Relaxed structures from a DFT study of the aqueous oxidation of the Ge-Ge bond of GeH(OH)2-GeH3 (a cluster model of germanium) by HO2⁻; 3 further explicit waters, multistep oxidation

They can include metastable forms and fragments. Learned potentials proposed many of the starting structures.

The reactants' complex (2 Ge, 13 H and 7 O atoms, charge -1, singlet), relaxed in B3LYP-D4 in a continuum of water:
22
pbc="F F F"
O -1.471 -1.547 0.42
Ge -1.672 -0.293 1.728
O -2.126 1.241 0.882
Ge 0.417 -0.04 2.962
O 0.405 -0.024 -1.84
O -0.986 -0.386 -2.123
O 0.148 2.098 -0.378
O 1.171 -1.934 -0.234
O 1.49 0.365 -4.201
H -0.52 -1.802 0.315
H -2.956 -0.684 2.477
H -1.332 1.623 0.427
H 0.2 0.921 4.145
H 0.881 -1.409 3.492
H 1.493 0.538 2.025
H -1.293 -0.749 -1.26
H 0.287 1.271 -0.96
H 0.825 2.03 0.313
H 1.755 -1.541 0.432
H 0.961 -1.18 -0.88
H 1.266 1.275 -4.445
H 1.059 0.227 -3.298

The products' complex (2 Ge, 13 H and 7 O atoms, charge -1, singlet), relaxed in B3LYP-D4 in a continuum of water:
22
pbc="F F F"
O 0.549 1.189 -1.37
Ge -0.736 0.034 -1.487
O -0.13 -1.675 -1.511
Ge -3.321 -0.673 0.356
O 0.11 0.037 2.076
O -1.739 0.159 0.027
O 1.732 -1.72 0.613
O 2.932 0.122 -1.086
O 1.086 2.37 0.914
H 0.866 1.937 0.026
H -1.671 0.139 -2.701
H 0.515 -1.811 -0.777
H -4.017 -0.921 -0.993
H -4.109 0.297 1.249
H -3.006 -1.992 1.083
H -0.632 0.017 1.425
H 2.277 -1.088 0.086
H 1.192 -1.138 1.199
H 3.47 0.798 -0.649
H 2.027 0.553 -1.226
H 0.559 0.881 1.84
H 2.048 2.483 0.904

An intermediate (2 Ge, 13 H and 7 O atoms, charge -1, singlet), relaxed in B3LYP-D4 in a continuum of water:
22
pbc="F F F"
O 3.115 0.782 1.248
Ge 1.197 0.59 1.072
O 1.38 -0.652 -0.304
Ge 0.759 2.902 0.39
O -0.832 0.329 0.901
O -1.344 -0.844 1.593
O -0.292 -2.696 -0.17
O -2.163 0.501 -1.387
O -2.026 -2.126 -2.297
H 3.491 1.301 0.521
H 1.112 -0.038 2.479
H 2.326 -0.827 -0.432
H -0.507 3.062 -0.476
H 1.963 3.444 -0.413
H 0.593 3.795 1.639
H -1.057 -1.591 1.013
H 0.436 -2.017 -0.259
H 0.123 -3.496 0.185
H -3.054 0.796 -1.147
H -1.663 0.45 -0.518
H -2.138 -1.185 -2.026
H -1.42 -2.478 -1.611
